Relaxed point defects in Sr2CaMoO6 (P21/c)

Each is one defect in a periodic cell, named by the atoms that it adds and removes. Nearby atoms may have rearranged, and its site needn't be the most stable one. Unless it was free, the lattice is the bulk crystal's, which may come from another functional.

O in place of one Sr atom (Ca8Mo8O49Sr15, charge +2, atomic moments summing to 1.7 μB), loosely relaxed in r2SCAN:
80
Lattice="-11.4985 0 -0.0012 -5.7213 5.8695 8.1758 5.7213 5.8695 -8.1758" pbc="T T T"
Ca -5.782 5.839 -8.033
Sr 2.595 5.63 -6.277
Sr -2.726 6.179 -6.001
O -0.219 6.182 -5.991
O -6.579 6.303 -5.717
O -4.474 4.532 -5.056
O 1.327 7.081 -4.694
O 1.004 4.34 -4.465
O -4.573 7.202 -4.293
Mo -5.643 5.619 -4.223
Ca -8.691 2.977 -3.99
Ca -2.94 8.823 -4.045
O -6.942 4.365 -3.943
Mo -0.007 5.844 -3.92
O -1.543 4.812 -3.776
O -1.173 7.373 -3.718
O -7.269 7.205 -3.105
O -5.182 5.484 -2.404
O -8.362 6.871 -2.351
O 0.54 5.827 -2.237
Sr -0.18 9.097 -2.053
O -3.206 2.922 -1.958
Sr -0.144 3.061 -2.021
O -9.029 7.994 -1.983
Sr -5.727 9.092 -2.032
Sr -5.772 2.916 -1.925
Sr -2.806 6.05 -1.906
O -9.215 2.703 -1.795
O -3.259 8.639 -1.837
O -7.579 10.243 -0.753
O -1.624 4.468 -0.379
O -7.28 1.573 -0.325
O -1.39 1.768 -0.292
O -1.831 10.369 -0.264
O -7.366 4.196 -0.241
Ca -5.844 5.86 -0.176
O -1.287 7.706 -0.238
Mo -2.852 2.981 -0.052
O -7 7.813 -0.128
O -10.093 9.816 -0.088
Ca -5.801 11.677 -0.076
Mo -8.667 2.903 -0.015
Ca -11.283 5.952 -0.001
Mo -2.882 8.776 0.01
O -4.034 1.473 0.168
O -4.319 4.165 0.203
O -3.954 7.183 0.269
Mo -8.464 8.899 0.253
O -4.449 9.872 0.259
O -10.045 4.119 0.395
O -9.844 1.404 0.501
O -9.526 7.432 0.766
O -2.473 3.132 1.813
O -7.894 9.486 1.845
O -8.19 2.888 1.928
O -2.582 8.85 1.897
Sr -11.459 2.823 1.974
Sr -5.724 2.925 1.95
Sr -2.912 5.685 2.001
Sr -5.534 8.439 2.037
Sr -11.586 8.506 2.033
Sr -8.634 5.533 2.157
O -6.109 5.828 2.195
O -11.951 6.014 2.211
O -10.38 4.374 3.689
O -4.216 6.96 3.787
O -10.051 7.111 3.761
O -4.673 4.277 3.943
Ca -2.912 2.921 3.964
Ca -8.615 8.871 3.972
Mo -11.508 5.871 4.079
Mo -5.759 5.88 4.088
O -6.841 7.472 4.254
O -12.962 4.627 4.381
O -7.315 4.776 4.394
O -12.678 7.32 4.497
O -10.96 5.752 5.914
O -5.472 5.877 5.978
Sr -14.412 6.071 6.06
Sr -8.514 6.177 6.136

O in place of one Sr atom (Ca8Mo8O49Sr15, charge -2), loosely relaxed in r2SCAN:
80
Lattice="-11.4985 0 -0.0012 -5.7213 5.8695 8.1758 5.7213 5.8695 -8.1758" pbc="T T T"
Ca 5.707 5.864 -8.16
Ca -0.036 5.885 -8.135
Sr -2.917 5.604 -6.176
Sr 2.804 5.626 -6.013
O -0.539 6.025 -5.948
O -6.257 6.109 -5.937
O 1.369 7.095 -4.571
O -4.511 4.367 -4.539
O 1.085 4.364 -4.457
O -4.126 6.879 -4.425
O -6.917 4.263 -4.067
Mo -5.702 5.768 -4.127
Mo -0.004 5.919 -4.066
Ca -2.958 8.783 -4.082
Ca 2.823 2.923 -4.033
Ca -8.659 8.699 -4.006
O -1.532 4.749 -3.785
O -6.497 7.746 -3.824
O -1.136 7.486 -3.722
O -7.494 6.66 -3.638
O -5.319 5.712 -2.283
O 0.323 5.824 -2.25
Sr -2.819 6.112 -2.114
Sr -5.851 3.138 -2.028
Sr -0.071 3.273 -2.013
Sr -0.093 9.03 -2.039
Sr -5.846 9.144 -1.871
O -9.169 2.694 -1.843
O -3.375 2.813 -1.836
O -3.402 8.644 -1.841
O -9.124 8.83 -1.778
O -1.825 4.531 -0.354
O -1.853 10.367 -0.358
O -7.125 1.784 -0.325
O -1.34 1.862 -0.345
O -7.524 4.382 -0.328
O -1.364 7.705 -0.334
O -7.57 10.42 -0.303
O -7.059 7.8 -0.194
Ca -5.858 5.892 -0.073
Mo -8.652 2.944 -0.032
Mo -2.887 2.952 0.03
Ca -11.456 5.923 -0.005
Mo -8.663 8.766 0.032
Mo -2.907 8.782 0.014
O -10.193 4.056 0.293
O -4.433 4.053 0.343
O -4.447 9.897 0.331
O -9.726 1.354 0.389
O -3.907 1.364 0.397
O -3.979 7.207 0.353
O -10.186 9.939 0.423
O -9.725 7.302 0.524
O -8.257 3.065 1.867
O -2.403 3.093 1.876
O -2.489 8.888 1.861
O -8.142 8.982 1.9
Sr -11.403 2.679 1.981
Sr -5.783 2.695 2.04
Sr -2.965 5.603 2.035
Sr -5.728 8.582 2.05
Sr -8.721 5.602 2.09
O -6.253 5.991 2.228
Sr -11.488 8.636 2.153
O -12.019 6.062 2.265
O -10.455 4.318 3.667
O -4.691 4.284 3.72
O -4.234 6.954 3.731
O -10.012 7.009 3.798
Mo -11.54 5.848 4.114
Mo -5.755 5.852 4.082
Ca -8.574 8.797 4.093
O -7.328 4.778 4.397
O -13.023 4.701 4.474
O -6.772 7.443 4.503
O -12.647 7.321 4.586
O -5.309 5.671 5.942
O -10.97 5.702 5.962
Sr -8.542 6.149 6.146
Sr -14.337 6.04 6.2

O in place of one Sr atom (Ca8Mo8O49Sr15, charge -4), loosely relaxed in r2SCAN:
80
Lattice="-11.4985 0 -0.0012 -5.7213 5.8695 8.1758 5.7213 5.8695 -8.1758" pbc="T T T"
Ca -0.077 5.879 -8.129
Sr -3.052 5.606 -6.102
Sr 2.813 5.646 -6.129
O -6.143 5.935 -5.984
O -0.631 6.037 -5.952
O 1.276 7.163 -4.641
O 1.067 4.396 -4.523
O -4.421 4.434 -4.353
O -4.163 6.916 -4.41
Ca -2.855 2.957 -4.083
Mo -0.002 5.934 -4.088
Ca -3.008 8.78 -4.055
Ca -8.659 3.036 -4.023
O -6.757 4.091 -3.982
Mo -5.976 5.923 -4.028
Ca -8.451 8.409 -3.97
O -7.843 6.177 -3.948
O -6.263 7.892 -3.821
O -1.47 4.705 -3.74
O -1.198 7.465 -3.711
O 0.378 5.875 -2.272
Sr -2.97 6.025 -2.288
O -5.419 5.721 -2.213
Sr -5.748 3.145 -2.071
Sr -0.049 8.985 -2.096
Sr -0.11 3.302 -1.996
Sr -5.834 9.144 -1.897
O -9.202 2.743 -1.845
O -3.293 2.823 -1.818
O -3.421 8.613 -1.817
O -9.091 8.747 -1.798
O -7.13 1.819 -0.351
O -1.341 7.745 -0.35
O -1.868 10.385 -0.399
O -1.335 1.831 -0.33
O -1.821 4.54 -0.347
O -7.591 10.419 -0.342
O -7.529 4.408 -0.247
O -7.018 7.816 -0.173
Mo -8.663 2.962 -0.041
Ca -5.837 5.901 -0.032
Ca -11.472 5.959 -0.005
Mo -8.648 8.76 0.019
Mo -2.886 8.762 0.019
Ca -0.01 11.712 -0.013
Mo -2.857 2.958 0.057
O -9.711 1.348 0.346
O -10.22 4.064 0.289
O -4.442 9.911 0.336
O -3.96 1.402 0.366
O -4.397 4.069 0.394
O -3.95 7.214 0.437
O -10.174 9.915 0.372
O -9.691 7.281 0.51
O -2.338 3.035 1.881
O -8.319 3.055 1.88
O -8.144 8.989 1.892
O -2.452 8.953 1.859
Sr -5.831 2.713 2.023
Sr -5.719 8.595 2.046
Sr -11.302 2.599 2.071
Sr -2.945 5.546 2.123
Sr -8.73 5.618 2.101
O -6.271 6.017 2.242
O -12.03 6.141 2.259
Sr -11.434 8.807 2.273
O -10.406 4.431 3.63
O -4.691 4.296 3.69
O -4.229 6.981 3.741
O -10.037 7.078 3.829
Mo -5.734 5.845 4.085
Mo -11.566 5.88 4.097
O -13.03 4.703 4.417
O -7.319 4.773 4.407
O -6.766 7.427 4.54
O -12.7 7.309 4.62
O -5.265 5.633 5.933
O -10.993 5.72 5.964
Sr -8.564 6.16 6.13
Sr -14.32 6.066 6.167

O in place of one Sr atom (Ca8Mo8O49Sr15, charge +1, atomic moments summing to 0.9 μB), loosely relaxed in r2SCAN:
80
Lattice="-11.4985 0 -0.0012 -5.7213 5.8695 8.1758 5.7213 5.8695 -8.1758" pbc="T T T"
Ca -5.783 5.832 -8.08
Sr 2.609 5.629 -6.194
O -0.37 6.015 -6.014
Sr -2.756 6.061 -5.989
O -6.525 6.263 -5.759
O -4.54 4.455 -4.955
O 1.449 7.077 -4.517
O 1.022 4.312 -4.426
O -4.606 7.207 -4.28
Mo -5.668 5.62 -4.181
Ca -2.874 3 -4.134
Mo 0.024 5.904 -4.073
Ca -8.673 2.965 -4.007
O -7.066 4.517 -3.834
O -1.584 4.843 -3.818
O -1.175 7.456 -3.836
O -7.241 7.262 -3.053
O -5.146 5.496 -2.372
O -8.396 6.943 -2.414
O 0.347 5.862 -2.269
Sr -0.131 9.026 -2.117
Sr -0.107 3.222 -2.044
Sr -2.724 6.097 -1.979
O -9.002 8.08 -1.971
Sr -5.723 9.123 -2.005
O -3.275 2.879 -1.913
Sr -5.792 2.978 -1.908
O -9.194 2.692 -1.816
O -3.268 8.652 -1.842
O -7.598 10.263 -0.685
O -1.699 4.496 -0.367
O -7.22 1.638 -0.347
O -1.359 1.802 -0.343
O -1.28 7.723 -0.26
O -1.836 10.38 -0.287
O -7.427 4.266 -0.241
Ca -5.805 5.856 -0.139
O -6.982 7.811 -0.147
Mo -8.66 2.901 -0.026
Mo -2.852 2.967 -0.03
Ca -11.312 5.933 -0.03
Mo -2.873 8.79 0.011
O -10.118 9.78 -0.031
Ca -5.795 11.683 -0.043
O -3.984 1.421 0.25
Mo -8.479 8.848 0.246
O -10.102 4.076 0.333
O -4.363 4.091 0.284
O -3.926 7.193 0.294
O -4.442 9.872 0.271
O -9.796 1.354 0.452
O -9.538 7.356 0.681
O -2.41 3.103 1.823
Sr -11.426 2.778 1.947
O -8.231 2.894 1.903
O -2.526 8.891 1.893
O -7.976 9.35 1.879
Sr -5.732 2.733 2.012
Sr -2.919 5.65 1.999
Sr -11.543 8.491 1.98
Sr -8.63 5.507 2.112
Sr -5.555 8.497 2.064
O -6.143 5.932 2.201
O -11.964 6.029 2.206
O -10.411 4.361 3.667
O -9.997 7.073 3.719
O -4.685 4.272 3.833
O -4.193 6.948 3.78
Ca -2.894 2.951 3.972
Ca -8.676 2.964 4.115
Mo -11.487 5.891 4.067
Mo -5.754 5.879 4.081
O -12.975 4.692 4.409
O -7.325 4.795 4.363
O -6.794 7.486 4.351
O -12.605 7.39 4.483
O -10.944 5.759 5.908
O -5.411 5.763 5.954
Sr -14.393 6.1 6.078
Sr -8.488 6.171 6.14

O in place of one Sr atom (Ca8Mo8O49Sr15, charge -1, atomic moments summing to 0.8 μB), loosely relaxed in r2SCAN:
80
Lattice="-11.4985 0 -0.0012 -5.7213 5.8695 8.1758 5.7213 5.8695 -8.1758" pbc="T T T"
Ca -0.034 5.882 -8.155
Ca 5.697 5.861 -8.142
Sr -2.874 5.61 -6.24
Sr 2.737 5.656 -6.09
O -0.507 6.007 -5.968
O -6.281 6.12 -5.882
O 1.365 7.094 -4.558
O -4.672 4.283 -4.489
O 1.108 4.368 -4.448
O -4.087 6.806 -4.419
Mo -5.68 5.888 -4.093
Mo -0.011 5.915 -4.076
Ca -2.951 8.785 -4.077
O -6.804 4.253 -3.993
Ca -8.685 8.725 -4.005
O -1.564 4.749 -3.836
O -6.516 7.786 -3.811
O -1.138 7.476 -3.728
O -7.481 6.673 -3.593
O -5.306 5.765 -2.272
O 0.276 5.782 -2.258
Sr -2.766 6.107 -2.074
Sr -0.061 3.24 -2.028
Sr -0.114 9.048 -2.039
Sr -5.812 3.088 -1.943
Sr -5.827 9.168 -1.862
O -9.141 2.702 -1.849
O -3.348 2.824 -1.844
O -3.383 8.625 -1.833
O -9.142 8.84 -1.783
O -1.857 10.372 -0.363
O -7.139 1.758 -0.31
O -1.342 1.862 -0.318
O -7.503 4.37 -0.299
O -1.811 4.524 -0.331
O -1.343 7.712 -0.303
O -7.572 10.421 -0.309
O -7.055 7.816 -0.192
Ca -5.853 5.907 -0.05
Mo -8.651 2.939 -0.028
Mo -2.888 2.96 0.026
Ca -11.438 5.91 -0.025
Mo -8.664 8.763 0.013
Mo -2.904 8.783 0.026
O -10.182 4.056 0.283
O -4.436 4.061 0.317
O -4.44 9.899 0.338
O -9.748 1.363 0.384
O -3.928 1.376 0.365
O -3.96 7.216 0.378
O -10.19 9.944 0.416
O -9.718 7.294 0.503
Sr -11.449 2.736 1.942
O -8.265 3.038 1.876
O -2.439 3.084 1.882
O -2.453 8.932 1.871
O -8.184 9 1.9
Sr -5.787 2.7 2.035
Sr -11.471 8.536 2.039
Sr -8.708 5.583 2.073
Sr -2.957 5.605 2.057
Sr -5.756 8.609 2.068
O -11.996 6.009 2.246
O -6.254 6.015 2.231
O -10.475 4.279 3.696
O -4.698 4.299 3.721
O -4.236 6.969 3.743
O -9.999 6.977 3.772
Mo -11.534 5.841 4.108
Mo -5.759 5.86 4.079
Ca -8.587 8.777 4.084
Ca -2.89 8.768 4.127
O -7.33 4.776 4.385
O -13.037 4.718 4.469
O -12.623 7.341 4.549
O -6.788 7.448 4.495
O -5.336 5.693 5.946
O -10.966 5.721 5.954
Sr -8.53 6.15 6.142
Sr -14.351 6.035 6.187

O in place of one Sr atom (Ca8Mo8O49Sr15, charge -3, atomic moments summing to 0.9 μB), loosely relaxed in r2SCAN:
80
Lattice="-11.4985 0 -0.0012 -5.7213 5.8695 8.1758 5.7213 5.8695 -8.1758" pbc="T T T"
Ca -0.063 5.877 -8.129
Sr -3.019 5.608 -6.12
Sr 2.821 5.636 -6.079
O -6.175 5.987 -5.968
O -0.611 6.035 -5.947
O 1.332 7.124 -4.63
O 1.078 4.387 -4.496
O -4.5 4.405 -4.415
O -4.151 6.912 -4.378
Ca -2.868 2.957 -4.081
Mo -0.005 5.93 -4.086
Ca -2.979 8.791 -4.065
Ca 2.813 2.961 -4.035
O -6.857 4.195 -4.018
Mo -5.843 5.904 -4.044
Ca -8.545 8.554 -3.992
O -6.356 7.831 -3.875
O -1.498 4.728 -3.754
O -7.735 6.167 -3.755
O -1.159 7.488 -3.721
O 0.346 5.865 -2.267
O -5.352 5.707 -2.221
Sr -2.885 6.082 -2.184
Sr -5.786 3.154 -2.056
Sr -0.063 9.007 -2.06
Sr -0.098 3.294 -2.002
Sr -5.846 9.128 -1.926
O -9.186 2.724 -1.846
O -3.328 2.815 -1.824
O -3.416 8.632 -1.827
O -9.097 8.775 -1.795
O -1.862 10.381 -0.385
O -7.123 1.809 -0.348
O -1.334 1.846 -0.335
O -7.52 4.396 -0.27
O -1.824 4.537 -0.348
O -1.356 7.728 -0.342
O -7.583 10.418 -0.33
O -7.029 7.814 -0.179
Mo -8.656 2.955 -0.038
Mo -2.872 2.952 0.045
Ca -11.461 5.946 -0.004
Ca -5.84 5.897 -0.041
Mo -8.649 8.767 0.022
Mo -2.901 8.778 0.017
Ca -0.01 11.724 -0.009
O -10.205 4.062 0.287
O -4.448 9.902 0.332
O -9.713 1.349 0.362
O -3.933 1.378 0.377
O -4.411 4.056 0.377
O -3.955 7.212 0.407
O -10.18 9.928 0.383
O -9.706 7.299 0.517
O -8.299 3.05 1.877
O -2.365 3.05 1.879
O -2.464 8.94 1.86
O -8.147 8.996 1.896
Sr -11.345 2.633 2.032
Sr -5.815 2.704 2.034
Sr -5.729 8.59 2.048
Sr -8.726 5.609 2.087
Sr -2.947 5.563 2.09
O -6.262 6.002 2.238
Sr -11.457 8.747 2.206
O -12.022 6.12 2.257
O -10.417 4.398 3.643
O -4.679 4.287 3.707
O -4.231 6.968 3.73
O -10.024 7.052 3.811
Mo -5.741 5.845 4.084
Mo -11.55 5.875 4.097
O -13.033 4.714 4.424
O -7.319 4.775 4.406
O -6.769 7.435 4.521
O -12.669 7.335 4.599
O -5.277 5.651 5.933
O -10.996 5.712 5.96
Sr -8.561 6.156 6.136
Sr -14.32 6.057 6.178

O in place of one Ca atom (Ca7Mo8O49Sr16, charge +2), loosely relaxed in r2SCAN:
80
Lattice="-11.4985 0 -0.0012 -5.7213 5.8695 8.1758 5.7213 5.8695 -8.1758" pbc="T T T"
Sr -3.152 5.547 -6.208
Sr 2.958 5.716 -6.113
O -6.084 5.984 -5.887
O -0.616 6.004 -5.939
O 1.065 4.338 -4.503
O 1.474 6.996 -4.507
O -4.721 4.243 -4.376
O -4.171 6.949 -4.313
Mo -5.767 5.866 -4.073
Mo -0.026 5.876 -4.133
Ca 2.866 8.758 -4.146
Ca -2.93 2.919 -4.03
Ca -2.932 8.825 -4.03
O -1.516 4.681 -3.796
O -7.314 4.773 -3.757
O -6.83 7.41 -3.698
O -1.092 7.45 -3.712
O 0.406 5.752 -2.267
O -5.251 5.681 -2.176
Sr -2.82 6.05 -2.237
Sr -5.969 3.192 -2.145
Sr 0.098 3.214 -2.099
Sr -5.925 9.076 -2.073
Sr -8.616 6.097 -2.042
Sr 0.037 9.076 -2.011
O -8.934 2.804 -1.905
O -8.974 8.649 -1.905
O -3.424 2.764 -1.757
O -3.315 8.756 -1.719
O -0.961 1.38 -0.565
O -1.364 10.933 -0.488
O -1.792 4.294 -0.448
O -7.59 4.58 -0.341
O -1.36 7.797 -0.303
O -7.52 10.36 -0.255
O -6.955 1.965 -0.196
O -7.005 7.76 -0.246
Ca -5.747 0.041 0.047
Mo -8.604 2.943 -0.014
Ca -0.065 5.846 -0.039
Ca -5.832 5.897 -0.015
Mo -8.661 8.79 -0.026
Mo -3.113 3.054 0.072
Mo -3.009 8.58 0.121
O -10.205 4.019 0.195
O -9.707 7.183 0.23
O -10.127 9.858 0.233
O -3.812 1.336 0.334
O -9.542 1.391 0.316
O -4.246 9.984 0.356
O -4.457 4.105 0.569
O -3.968 7.159 0.587
O -2.252 2.9 1.74
O -2.263 9.121 1.75
O -8.294 3.178 1.897
O -8.325 8.823 1.898
Sr -11.265 2.547 1.953
Sr -8.804 5.643 1.957
Sr -11.354 8.592 2.011
Sr -5.894 8.736 2.024
Sr -5.917 2.686 2.167
O -11.924 6.004 2.197
Sr -2.89 5.608 2.312
O -6.329 6.041 2.253
O -4.345 7.069 3.725
O -10.518 4.259 3.768
O -4.684 4.37 3.751
O -9.95 6.914 3.843
Mo -5.863 5.931 4.027
Ca -2.876 8.824 4.007
Mo -11.528 5.856 4.069
O -12.601 7.432 4.332
O -13.113 4.781 4.367
O -7.281 4.768 4.477
O -6.852 7.393 4.65
O -5.14 5.626 5.912
O -11.186 5.751 5.965
Sr -8.75 6.115 6.058
Sr -14.28 6.096 6.257
O -6.127 6.02 7.628

O in place of one Ca atom (Ca7Mo8O49Sr16, charge -2), loosely relaxed in r2SCAN:
80
Lattice="-11.4985 0 -0.0012 -5.7213 5.8695 8.1758 5.7213 5.8695 -8.1758" pbc="T T T"
Ca -0.075 5.849 -8.144
Sr 2.962 5.726 -6.361
Sr -3.157 5.521 -6.216
O -0.644 6.031 -5.92
O -6.155 5.963 -5.847
O -4.709 4.212 -4.458
O 1.018 4.264 -4.51
O 1.558 6.884 -4.512
O -4.165 6.918 -4.39
Mo -5.752 5.829 -4.05
Mo -0.014 5.878 -4.138
Ca -8.631 8.738 -4.076
Ca -2.85 8.753 -4.071
O -1.544 4.734 -3.772
O -7.249 4.723 -3.644
O -6.793 7.387 -3.611
O -0.965 7.463 -3.637
Sr 0.069 3.112 -2.357
O 0.444 5.625 -2.257
O -5.156 5.623 -2.213
Sr -2.759 6.11 -2.077
Sr -5.76 3.137 -2.01
Sr -8.608 6.041 -2.003
Sr -5.808 9.051 -1.997
O -9.052 2.832 -1.886
O -3.4 8.533 -1.858
O -9.148 8.571 -1.874
O -3.163 2.762 -1.812
Sr -0.075 9.265 -1.83
O -1.983 10.338 -0.493
O -7.07 1.829 -0.358
O -7.486 4.487 -0.382
O -7.086 7.661 -0.351
O -7.613 10.339 -0.422
O -1.321 7.72 -0.289
O -0.881 2.444 -0.246
O -2.04 4.718 -0.185
O -1.705 1.255 -0.132
Mo -8.616 2.928 0.001
Mo -2.877 2.96 0.049
Ca -0.034 5.811 -0.021
Ca -5.707 5.859 -0.027
Mo -8.66 8.758 -0.026
Mo -2.891 8.801 -0.007
O -10.096 4.079 0.344
O -10.178 9.793 0.303
O -4.487 9.863 0.313
O -9.585 1.401 0.381
O -4.141 1.441 0.409
O -4.418 3.987 0.368
O -9.669 7.144 0.363
O -3.948 7.244 0.464
O -8.161 8.903 1.831
O -2.355 9.042 1.832
O -2.339 2.93 1.877
O -8.128 3.124 1.872
Sr -11.309 2.532 2.002
Sr -5.715 2.674 2.03
Sr -8.637 5.607 2.046
Sr -11.437 8.528 2.017
Sr -5.698 8.498 2.006
Sr -2.917 5.6 2.063
O -11.948 6.009 2.246
O -6.176 5.958 2.195
O -10.431 4.262 3.731
O -4.614 4.298 3.651
O -4.21 7.033 3.727
O -9.935 6.933 3.795
Ca -14.317 8.838 4.03
Mo -11.496 5.831 4.093
Mo -5.699 5.831 4.071
Ca -8.606 8.798 4.067
O -13.043 4.749 4.431
O -7.235 4.721 4.419
O -6.839 7.391 4.351
O -12.538 7.421 4.464
O -5.227 5.784 5.858
O -11.027 5.708 5.954
Sr -8.553 6.098 6.037
Sr -14.333 6.163 6.168

O in place of one Ca atom (Ca7Mo8O49Sr16, charge -4), loosely relaxed in r2SCAN:
80
Lattice="-11.4985 0 -0.0012 -5.7213 5.8695 8.1758 5.7213 5.8695 -8.1758" pbc="T T T"
Sr -3.211 5.291 -6.298
Sr 2.594 5.548 -6.199
O -0.377 5.895 -5.967
O -6.548 5.751 -5.768
O -4.406 7.012 -4.581
O -4.672 4.335 -4.446
O 1.037 4.293 -4.356
O 1.51 6.97 -4.392
Ca -2.896 2.965 -4.1
Mo -5.836 5.898 -4.057
Mo -0.085 5.916 -4.087
Ca 2.751 2.863 -3.966
O -1.174 7.402 -3.872
O -1.565 4.745 -3.766
O -7.258 4.583 -3.619
O -6.95 7.356 -3.558
O -5.215 5.715 -2.254
O 0.342 5.738 -2.226
Sr -8.666 6.049 -2.177
Sr -5.786 3.182 -2.083
Sr -0.074 3.183 -2.137
Sr -2.805 6.102 -2.054
Sr -5.808 9.079 -2.076
O -3.386 8.582 -1.96
O -3.356 2.945 -1.874
O -9.139 8.782 -1.799
O -9.173 2.714 -1.731
Sr 0.061 9.883 -1.226
O -1.422 1.88 -0.558
O -7.463 4.546 -0.616
O -6.947 7.677 -0.454
O -2.134 10.463 -0.351
O -6.896 1.985 -0.325
O -1.815 4.589 -0.303
O -1.313 7.862 -0.299
O -7.635 10.29 -0.179
Mo -2.945 8.796 -0.09
Mo -2.851 2.966 0.003
Ca -5.735 5.845 -0.034
Ca -11.448 5.938 0.039
Mo -8.565 8.554 0.008
Mo -8.513 3.154 0.097
O -9.332 6.789 0.088
O -10.485 11.639 0.064
O -4.607 9.791 0.165
O -3.942 1.366 0.306
O -10.198 3.967 0.316
O -3.872 7.135 0.252
O -4.383 4.05 0.363
O -10.169 9.154 0.695
O -8.957 1.624 0.947
Sr -11.352 1.795 1.271
O -2.319 2.963 1.815
O -7.859 3.693 1.845
O -2.681 8.953 1.842
Sr -5.682 2.628 1.949
O -8.028 8.589 1.876
Sr -2.905 5.631 2.026
Sr -5.61 8.565 2.037
O -6.237 6.119 2.132
Sr -8.667 5.924 2.248
O -11.943 6.191 2.248
Sr -11.811 8.764 2.367
O -4.674 4.326 3.449
O -4.258 7.058 3.486
O -10.421 4.426 3.723
Ca -8.641 2.975 3.916
O -10.031 7.094 3.939
Mo -5.744 5.845 3.964
Ca -2.917 2.964 4.099
Mo -11.555 5.872 4.109
O -13.073 4.795 4.418
O -7.277 4.821 4.447
O -6.853 7.443 4.406
O -12.612 7.459 4.482
O -5.031 5.893 5.613
O -11.075 5.731 5.969
Sr -8.576 6.248 6.108
Sr -14.42 6.172 6.611
Ca -11.542 5.872 8.153

O in place of one Ca atom (Ca7Mo8O49Sr16, charge +1, atomic moments summing to 0.9 μB), loosely relaxed in r2SCAN:
80
Lattice="-11.4985 0 -0.0012 -5.7213 5.8695 8.1758 5.7213 5.8695 -8.1758" pbc="T T T"
Ca -0.028 5.879 -8.129
Sr -3.14 5.556 -6.19
Sr 2.907 5.675 -6.093
O -0.602 6.03 -5.931
O -6.14 6.034 -5.842
O 1.047 4.314 -4.502
O 1.499 6.959 -4.472
O -4.735 4.257 -4.405
O -4.178 6.964 -4.306
Ca -2.93 2.932 -4.056
Mo -0.032 5.874 -4.122
Ca 2.852 8.762 -4.128
Mo -5.772 5.872 -4.045
Ca -2.896 8.824 -4.047
O -1.548 4.71 -3.801
O -7.311 4.771 -3.717
O -1.055 7.461 -3.672
O -6.832 7.412 -3.627
O 0.397 5.688 -2.26
O -5.21 5.67 -2.173
Sr -2.795 6.065 -2.207
Sr -5.932 3.193 -2.113
Sr 0.045 3.153 -2.116
Sr -5.884 9.086 -2.058
Sr -8.637 6.101 -2.026
Sr -0.009 9.209 -1.976
O -8.995 2.775 -1.906
O -9.057 8.656 -1.902
O -3.373 2.708 -1.783
O -3.243 8.825 -1.724
O -1.077 1.521 -0.416
O -1.793 4.306 -0.436
O -7.581 4.538 -0.38
O -7.035 7.759 -0.291
O -1.308 7.832 -0.294
O -7.545 10.367 -0.306
O -1.569 11.036 -0.33
O -0.6 0.243 -0.216
O -6.994 1.917 -0.243
Mo -8.631 2.927 -0.019
Ca -0.04 5.843 -0.033
Ca -5.837 5.886 -0.013
Mo -8.672 8.804 -0.038
Mo -3.081 2.994 0.052
Mo -2.98 8.593 0.118
O -10.198 4.019 0.215
O -10.16 9.869 0.234
O -9.579 1.381 0.333
O -9.685 7.179 0.268
O -3.859 1.326 0.374
O -4.294 9.909 0.387
O -4.451 4.057 0.455
O -3.892 7.101 0.457
O -2.281 2.929 1.766
O -2.268 9.096 1.773
O -8.276 3.159 1.88
O -8.317 8.874 1.87
Sr -11.281 2.579 1.96
Sr -8.696 5.647 1.993
Sr -11.346 8.569 2.012
Sr -5.891 2.708 2.131
Sr -5.884 8.593 2.094
Sr -2.91 5.554 2.241
O -11.952 6.002 2.205
O -6.261 6.019 2.199
O -4.651 4.307 3.594
O -4.262 7.071 3.615
O -10.488 4.268 3.772
O -9.958 6.93 3.801
Ca -2.865 8.814 4.021
Mo -11.531 5.855 4.065
Mo -5.737 5.894 4.064
O -13.094 4.777 4.377
O -7.245 4.753 4.437
O -12.573 7.435 4.38
O -6.836 7.433 4.466
O -5.13 5.736 5.788
O -11.127 5.738 5.958
Sr -8.681 6.116 5.966
Sr -14.289 6.107 6.234

O in place of one Ca atom (Ca7Mo8O49Sr16, charge -1, atomic moments summing to 0.9 μB), loosely relaxed in r2SCAN:
80
Lattice="-11.4985 0 -0.0012 -5.7213 5.8695 8.1758 5.7213 5.8695 -8.1758" pbc="T T T"
Ca -0.052 5.874 -8.118
Sr 3.021 5.662 -6.265
Sr -3.163 5.51 -6.203
O -6.059 5.936 -5.87
O -0.652 6.05 -5.912
O 1.013 4.284 -4.516
O 1.554 6.908 -4.517
O -4.718 4.188 -4.403
O -4.145 6.911 -4.358
Ca -2.878 2.921 -4.063
Mo -5.739 5.841 -4.055
Mo -0.013 5.883 -4.133
Ca -2.871 8.772 -4.055
Ca 2.866 8.771 -4.127
O -1.541 4.742 -3.741
O -7.292 4.77 -3.716
O -6.777 7.415 -3.678
O -0.976 7.485 -3.656
Sr 0.064 3.168 -2.266
O 0.461 5.669 -2.264
O -5.189 5.614 -2.206
Sr -5.859 3.162 -2.096
Sr -2.781 6.16 -2.094
Sr -8.602 6.112 -2.032
Sr -5.85 9.087 -2.015
O -9.013 2.791 -1.897
O -3.444 8.57 -1.857
O -9.097 8.652 -1.9
Sr -0.063 9.212 -1.843
O -3.21 2.679 -1.741
O -1.924 10.273 -0.494
O -7.548 4.534 -0.385
O -7.084 7.708 -0.364
O -6.989 1.912 -0.277
O -1.949 4.541 -0.301
O -1.366 7.655 -0.325
O -7.595 10.373 -0.349
O -1.489 0.949 -0.171
O -0.759 2.079 -0.239
Mo -8.617 2.935 -0.013
Ca -0.017 5.824 -0.032
Ca -5.774 5.919 -0.029
Mo -8.667 8.787 -0.025
Mo -2.902 8.791 -0.012
Mo -3.054 3.056 0.085
O -9.527 1.368 0.343
O -10.165 4.019 0.271
O -9.675 7.165 0.307
O -10.176 9.815 0.292
O -4.459 9.885 0.336
O -4.492 4.053 0.417
O -3.943 7.203 0.441
O -3.984 1.425 0.459
O -2.282 2.961 1.796
O -2.361 8.991 1.834
O -8.226 3.152 1.881
O -8.203 8.877 1.851
Sr -11.263 2.542 2.028
Sr -8.661 5.641 2.023
Sr -5.726 8.514 2.011
Sr -11.429 8.552 2.023
Sr -5.831 2.699 2.106
Sr -2.883 5.715 2.123
O -11.904 6.001 2.228
O -6.234 6.007 2.202
O -4.596 4.336 3.576
O -4.234 7.056 3.719
O -10.445 4.272 3.779
O -9.93 6.935 3.815
Ca -2.85 8.839 4.035
Mo -11.496 5.85 4.094
Mo -5.708 5.851 4.072
O -7.219 4.697 4.399
O -13.056 4.778 4.408
O -12.555 7.439 4.399
O -6.832 7.392 4.44
O -5.21 5.715 5.84
O -11.071 5.756 5.97
Sr -8.566 6.025 6.017
Sr -14.345 6.126 6.203
